Relaxed structures from a DFT study of an O vacancy near the interface of amorphous Al2O3 on amorphous InGaZnO4

They can include metastable forms and reference structures, such as a clean host or a free molecule. Learned potentials proposed many of the starting structures, and made any amorphous part.

A periodic cell (Al104Ga40In40O315Zn40), relaxed in HSE06:
539
Lattice="11 11 0 -11 11 0 0 0 25.6374" pbc="T T T"
O -3.417 9.461 0.217
O 7.577 9.467 0.222
O 0.265 9.901 0.211
O 0.259 20.908 0.243
Ga -2.703 3.743 0.324
Ga -2.69 14.742 0.284
In 2.582 3.938 0.52
In 2.589 14.954 0.481
O 5.689 7.2 0.618
O -5.307 7.206 0.657
Zn -4.073 11.225 0.66
Zn 6.89 11.224 0.65
Zn -7.45 11.54 0.687
Zn 3.554 11.55 0.665
In -1.584 9.065 1.036
Ga -5.307 16.32 1.044
O -2.009 16.312 1.049
Ga -5.309 5.313 1.071
O -2.026 5.321 1.088
In -0.052 6.125 1.139
In -7.423 7.514 1.103
In 3.574 7.518 1.065
O 1.387 7.705 1.109
In -0.042 17.124 1.124
O 1.395 18.71 1.112
In -1.601 20.073 1.06
O -5.165 14.226 1.157
O 5.859 14.225 1.178
O 3.842 5.393 1.289
O 3.839 16.398 1.285
O -1.925 2.675 1.638
Zn -0.017 2.88 1.647
O 3.343 9.801 1.561
O 3.076 13.218 1.629
O -1.909 13.67 1.592
Zn 0.003 13.878 1.604
O -7.696 9.891 1.723
O 0.398 11.947 1.705
O -7.931 13.18 1.693
O 0.384 0.948 1.755
Zn -9.565 9.622 1.836
Zn 1.467 9.649 1.802
O 0.92 4.475 2.185
O 0.932 15.47 2.159
O -5.165 11.289 2.34
O 5.778 11.298 2.291
O -1.32 7.528 2.509
O 8.811 10.532 2.53
O -2.188 10.566 2.457
Ga -5.201 13.11 2.544
O -1.334 18.503 2.495
Ga 5.819 13.102 2.572
O -4.6 16.588 2.817
O -4.628 5.576 2.859
Zn -2.571 5.801 2.942
Zn -2.552 16.768 2.908
O -6.724 7.719 3.106
O 4.321 7.709 3.065
Ga -0.62 11.284 3.066
Ga 10.371 11.277 3.123
In 4.288 9.892 3.435
Ga 2.868 13.026 3.428
O 0.425 9.724 3.474
Ga -8.13 13.007 3.492
Zn -2.121 13.86 3.497
O 0.409 20.698 3.509
Zn -2.135 2.833 3.556
In -6.789 9.884 3.599
O 1.106 6.712 3.728
O 1.116 17.706 3.684
O 7.161 13.03 3.838
O -3.833 13.085 3.794
Ga -0.217 7.971 3.93
O -6.376 13.674 3.889
O 4.623 13.662 3.896
Zn -5.987 15.712 3.946
Ga 1.378 15.862 3.945
Ga -0.251 18.912 3.933
Ga 1.348 4.87 3.976
Zn 5.019 15.666 3.978
In -3.614 10.903 4.092
O 2.919 11.35 4.106
In 7.43 10.918 4.216
O -1.673 15.55 4.235
O 1.624 3.002 4.337
O -1.704 4.546 4.26
Zn 2.934 7.114 4.292
In -5.009 7.347 4.325
In 6.072 7.373 4.253
O 1.639 13.996 4.332
Zn 2.908 18.096 4.348
O 6.041 9.43 4.39
O -0.904 1.418 4.534
O 3.224 5.164 4.55
O -4.989 9.413 4.453
O -8.069 11.44 4.479
O -0.879 12.456 4.455
O 3.235 16.157 4.564
O -3.117 6.898 4.979
Zn 1.629 10.187 5.021
O -3.096 17.912 5.033
O 2.993 8.847 5.119
Zn -9.511 10.062 5.124
O -8.033 8.844 5.17
Ga -5.131 13.463 5.417
O -4.745 15.268 5.441
O -2.236 10.071 5.457
Ga 5.736 13.411 5.534
O 6.18 15.227 5.548
O 8.724 10.057 5.612
Zn 0.206 2.828 5.688
O -0.353 8.105 5.721
Zn 0.149 13.971 5.662
O -0.381 19.044 5.709
O 0.873 4.873 5.914
O -4.343 11.911 5.921
O 0.886 15.901 5.865
In -2.737 15.987 5.946
In -2.744 5.019 5.954
O 6.677 11.938 6.038
O -6.014 6.872 6.138
O 5.051 6.906 6.055
In 2.811 4.074 6.373
In -1.215 11.546 6.445
In 2.807 15.049 6.386
In -2.318 8.223 6.52
O 4.162 13.343 6.593
O -6.665 13.454 6.613
Zn 0.316 6.543 6.713
O 0.822 10.743 6.705
In 9.765 11.465 6.652
Zn -7.974 11.93 6.659
Zn 0.285 17.511 6.732
In -2.327 19.193 6.652
O -10.277 10.622 6.786
In 3.917 8.371 6.926
In -7.189 8.327 7.028
O -1.264 13.615 7.004
O 1.702 2.41 7.143
O -1.132 2.542 7.113
Zn 2.769 11.956 7.118
O 1.508 13.537 7.178
O -1.58 6.31 7.335
O 4.182 10.446 7.306
O -6.772 10.487 7.31
O -1.604 17.166 7.337
Zn -5.366 5.413 7.365
Zn -5.296 16.634 7.372
O 1.744 7.721 7.599
In -4.547 10.777 7.596
O 1.743 18.67 7.604
O -3.931 8.761 7.711
O -3.524 4.43 7.797
O 6.96 8.789 7.785
In 6.467 10.838 7.755
O -3.653 15.402 7.805
O 4.04 4.711 7.902
Ga 0.831 9.329 7.915
O 3.999 15.506 8.023
Ga 0.656 20.197 7.967
O -2.518 11.417 8.116
O 8.518 11.424 8.373
Ga -6.217 14.081 8.376
O -1.083 19.745 8.408
In -2.866 13.542 8.504
In 8.128 13.561 8.543
Ga 4.43 13.73 8.574
O -0.85 9.07 8.659
O -4.881 12.884 8.683
O 6.103 12.915 8.681
In 0.347 2.905 8.776
In 0.261 14.022 8.807
Zn -2.359 5.516 8.987
O 4.204 8.358 9.029
Zn -2.438 16.485 9.017
O -6.836 8.476 9.087
O 3.347 12.193 9.129
O -5.138 6.163 9.232
Ga 3.907 10.254 9.192
O 5.893 6.149 9.299
O 1.989 9.796 9.342
Ga -6.974 10.366 9.287
O -0.021 12.1 9.548
O 0.169 1.015 9.556
O -1.47 3.805 9.613
Zn 2.269 7.63 9.56
In -4.687 8.161 9.59
O -1.549 14.777 9.631
In 6.318 8.171 9.681
O -5.057 10.352 9.707
Zn 2.102 18.634 9.677
O 1.26 20.402 9.683
O 5.702 10.413 9.836
O 1.682 3.93 9.948
In -1.607 10.899 9.957
O 1.671 14.88 10.024
Zn -9.091 11.198 10.06
Ga -1.063 18.916 10.082
O -2.669 7.059 10.194
Ga -1.005 7.909 10.154
Zn 1.68 11.531 10.151
O -6.514 14.459 10.22
O -2.732 18.035 10.223
Ga 4.642 16.33 10.316
Ga 4.676 5.335 10.387
O 0.497 6.933 10.386
In 9.532 11.197 10.425
O 4.514 14.461 10.384
O 0.316 17.768 10.383
Zn -4.794 12.171 10.565
Zn 6.128 12.298 10.579
O -2.866 12.478 10.577
O 8.057 12.677 10.662
O 3.176 17.463 10.746
O 3.2 6.458 10.776
Ga 2.854 3.013 11.097
Ga 2.873 14.031 11.208
O -1.248 9.369 11.315
O -1.37 20.334 11.288
In 1.23 5.347 11.588
O -8.806 12.399 11.596
In 1.133 16.292 11.607
In -1.801 3.06 11.684
O 2.193 12.419 11.737
In -1.803 13.811 11.751
Zn -3.526 6.352 11.945
O -7.635 9.361 11.902
O 3.383 9.369 11.876
O -5.589 5.95 11.983
O 5.426 5.927 12.039
Ga -6.799 7.536 11.972
Ga 4.214 7.536 12.003
O -5.128 8.501 11.982
O 5.886 8.483 11.97
Zn -3.449 17.243 11.956
O -5.731 12.214 12.22
O -0.015 3.729 12.269
O 5.261 12.228 12.267
O -0.05 14.634 12.284
O 2.893 4.237 12.432
O -2.888 4.634 12.425
Zn 5.001 10.341 12.41
O -2.885 15.49 12.402
O -0.867 1.05 12.55
Zn -6.057 10.342 12.471
O 2.822 15.28 12.524
O -0.866 12.063 12.821
Ga 0.959 1.265 12.941
Ga -1.216 8.95 13.117
Ga 0.954 12.27 13.078
Ga -1.229 19.869 13.073
O -2.722 7.784 13.219
O -2.72 18.71 13.234
Ga -8.752 9.088 13.342
Zn 4.353 4.876 13.44
O 0.538 8.287 13.436
Ga 2.283 9.122 13.356
Zn 4.352 15.926 13.42
O 0.52 19.246 13.426
O 3.254 7.354 13.532
O 3.263 18.337 13.525
O 0.688 5.614 13.65
Ga -5.06 13.019 13.695
Ga 5.962 13.055 13.708
O 0.548 16.59 13.655
Ga 6.678 8.423 13.77
Ga -4.338 8.454 13.773
O -3.213 13.164 13.782
O 7.822 13.219 13.783
O -9.509 10.754 13.876
O 1.544 10.754 13.945
O -5.126 14.822 14.028
O 5.884 14.857 14.004
Al 0.092 4.018 14.072
Al -3.244 4.102 14.067
O -4.779 10.203 14.099
O 6.256 10.177 14.08
Al -3.244 15.039 14.067
Al 0.055 14.97 14.067
O 0.952 2.474 14.289
O 1.019 13.524 14.367
O 9.49 9.945 14.528
O -1.517 9.934 14.618
Al 0.67 6.987 14.655
In 9.317 12.06 14.723
Al 0.63 17.954 14.66
O -1.55 3.884 14.828
In -1.691 12.062 14.811
O -1.559 14.784 14.858
O -3.528 16.559 15.048
O -3.545 5.595 15.066
O -7.944 9.225 15.116
O 3.114 9.225 15.132
O -5.262 7.619 15.242
O 5.737 7.592 15.226
O 4.126 5.684 15.346
Al -7.375 7.505 15.333
Al 3.647 7.501 15.339
O -5.69 12.452 15.381
O 5.346 12.459 15.387
O 4.126 16.7 15.361
O -0.79 7.227 15.599
Al -9.106 10.448 15.621
O -0.816 18.244 15.606
Al 1.955 10.434 15.684
Al -4.823 10.938 15.699
Al 6.198 10.927 15.677
O 1.961 17.76 15.749
O 3.066 3.388 15.815
Al -5.179 5.704 15.849
O 1.981 6.775 15.776
Al -5.169 16.677 15.822
O 3.082 14.403 15.861
Al 1.388 2.505 16.047
O 0.681 4.252 16.043
Al -1.192 19.988 16.004
Al 2.452 5.039 16.082
Al -2.349 6.489 16.056
Al -1.16 8.962 16.062
Al 1.418 13.524 16.111
O 0.671 15.262 16.131
Al 2.459 16.047 16.104
Al -2.375 17.494 16.068
O -3.182 11.32 16.236
O 7.847 11.307 16.204
O 8.178 8.264 16.345
O -8.776 11.989 16.304
O 2.254 11.998 16.335
O -0.499 1.877 16.386
O -2.798 8.235 16.39
O 0.469 9.656 16.392
Al -6.409 13.762 16.415
Al 4.606 13.76 16.428
O 0.426 20.686 16.376
O -0.464 12.869 16.488
Al -1.196 3.567 16.644
Al -1.165 14.575 16.677
O 5.532 9.75 16.796
O -5.474 9.752 16.815
O -5.256 15.1 16.788
O 5.748 15.104 16.783
Al -4.484 8.22 16.942
Al 6.506 8.214 16.929
O -2.07 5.145 17.203
O 8.075 13.813 17.229
O -2.061 16.144 17.202
O -7.057 7.671 17.295
O 3.974 7.654 17.3
O -2.919 13.81 17.253
O -4.36 6.393 17.386
O -4.322 17.387 17.353
Al -3.717 4.327 17.623
Al -3.711 15.324 17.621
O -8.286 10.169 17.716
O 2.727 10.154 17.707
Al 4.191 9.305 17.846
Al -3.1 12.158 17.788
Al 7.914 12.152 17.756
O 2.515 5.197 17.855
Al -6.826 9.314 17.852
O -6.719 12.932 17.927
O 4.304 12.929 17.939
O 2.525 16.218 17.872
O 1.519 2.572 18.05
Al 0.984 9.577 18.103
Al -8.378 12.048 18.141
O 1.545 13.58 18.08
Al 0.967 20.588 18.086
Al 2.639 12.054 18.161
Al 2.73 6.867 18.325
Al 2.726 17.883 18.343
O -0.682 3.508 18.48
O -0.676 14.516 18.51
Al 1.15 4.299 18.641
O 1.373 7.938 18.57
O -0.805 9.09 18.584
O 6.502 11.537 18.638
Al -0.111 12.79 18.642
Al 1.149 15.311 18.635
O 1.368 18.953 18.564
O -0.803 20.102 18.602
Al -0.109 1.799 18.682
O -4.262 8.499 18.724
O 6.731 8.488 18.709
O -4.52 11.545 18.654
O -10.14 11.211 18.847
O 0.87 11.205 18.84
O -1.675 11.813 18.762
O 9.332 11.826 18.753
O 0.116 5.74 18.896
O 0.12 16.754 18.908
Al -3.794 17.78 19.146
Al -1.546 5.045 19.209
Al -3.798 6.787 19.153
Al -1.539 16.053 19.213
O -3.535 4.74 19.335
O -2.059 6.828 19.335
Al -0.307 7.432 19.281
O -3.538 15.747 19.331
O -2.058 17.835 19.329
Al -0.306 18.446 19.288
Al -5.894 12.515 19.47
Al 5.132 12.508 19.472
O 4.552 9.348 19.629
O -6.454 9.352 19.637
Al -1.521 10.304 19.661
Al 9.489 10.319 19.666
Al -4.626 9.972 19.793
Al 6.385 9.966 19.785
O 3.463 6.734 19.937
O -7.67 11.894 19.89
O 3.346 11.885 19.891
O 3.462 17.749 19.951
O 1.878 4.24 20.345
O 5.949 6.388 20.347
O 1.882 15.25 20.344
O -5.046 6.393 20.362
O 0.453 1.924 20.463
O -3.012 10.18 20.508
O 7.996 10.172 20.501
O 0.452 12.916 20.453
O -5.025 13.809 20.453
O 5.991 13.804 20.458
Al -6.155 7.77 20.745
Al 4.848 7.766 20.731
Al -10.024 11.203 20.733
Al 0.967 11.201 20.724
O 2.06 9.757 20.847
Al -4.849 15.627 20.786
Al 6.157 15.626 20.792
O -1.225 4.697 20.939
O -8.935 9.763 20.864
Al -7.247 10.479 20.947
Al 3.752 10.466 20.938
O -5.44 11.361 20.882
O 5.579 11.354 20.873
O -1.235 15.713 20.944
O 0.103 7.472 21.006
O 0.106 18.481 21.015
Al 2.951 5.477 21.052
O -0.563 10.377 21.092
Al 2.952 16.48 21.058
O -0.563 21.398 21.104
O 6.204 8.784 21.447
Al 1.305 3.007 21.487
O -4.805 8.794 21.458
Al 1.307 14.005 21.468
O 4.371 4.573 21.644
O 4.378 15.577 21.642
Al 0.056 5.778 21.805
Al 1.66 8.17 21.766
Al -4.413 12.67 21.811
Al 6.606 12.666 21.815
Al 0.058 16.781 21.807
Al 1.664 19.173 21.777
O -7.386 8.243 22.017
O 3.614 8.244 21.995
O 1.824 6.279 22.146
Al -3.413 9.625 22.133
Al 7.594 9.62 22.126
O -2.748 13.347 22.238
O 1.827 17.285 22.154
O -3.812 4.856 22.308
O 8.268 13.35 22.256
O -3.814 15.857 22.298
Al -2.122 4.205 22.396
Al -2.132 15.196 22.384
O -9.998 11.475 22.547
O 0.998 11.463 22.536
O -8.312 13.458 22.515
O 2.692 13.457 22.501
O 0.438 3.979 22.644
O 0.443 14.983 22.623
O 3.864 10.935 22.742
O -7.136 10.939 22.761
Al -0.395 10.236 22.871
Al -6.862 14.372 22.924
Al 4.148 14.364 22.911
Al -0.392 21.249 22.883
O -1.949 9.073 22.985
O 9.059 9.081 22.988
O -4.008 11.115 23.003
O 6.994 11.107 22.995
O -1.223 5.936 23.074
O -5.4 13.395 23.129
O 5.613 13.394 23.122
O -1.209 16.94 23.089
O 0.761 8.85 23.266
Al -8.532 11.854 23.321
Al 2.468 11.852 23.3
O 0.77 19.862 23.281
O -5.964 6.461 23.62
O 5.04 6.456 23.59
Al -6.848 7.927 23.644
Al 4.151 7.919 23.623
Al -4.422 5.758 23.714
Al -5.648 10.843 23.728
Al 5.351 10.844 23.71
Al -4.415 16.765 23.702
Al -1.723 7.458 23.75
Al -1.711 18.466 23.756
Al -2.309 12.716 23.85
Al 8.707 12.732 23.873
O -1.679 3.541 24.213
O -3.416 7.159 24.194
O -5.624 9.14 24.241
O 5.368 9.139 24.226
O -1.015 11.526 24.168
O 9.996 11.536 24.192
O -1.686 14.535 24.182
O -3.411 18.168 24.182
Al 0.107 3.913 24.337
Al 0.102 14.923 24.311
O -6.95 14.464 24.693
O 4.069 14.48 24.677
O 2.833 8.045 24.754
O 2.853 19.095 24.797
Al 1.046 8.385 24.998
O -8.856 11.525 24.98
O 2.146 11.53 24.957
Al -5.288 13.643 25.017
Al 5.72 13.651 25.019
Al 1.049 19.405 25.013
O -4.308 4.614 25.105
O -4.307 15.615 25.09
O 1.007 5.116 25.223
O -0.73 7.65 25.212
Al -4.443 8.216 25.189
Al 6.558 8.226 25.173
O -5.806 11.807 25.227
O 5.193 11.817 25.198
O -3.5 12.958 25.167
O 7.505 12.96 25.179
O 1.008 16.123 25.2
O -0.728 18.667 25.223
O 0.572 13.561 25.314
O 0.582 2.561 25.358
Al 0.435 0.737 25.516
Al 0.435 11.735 25.476
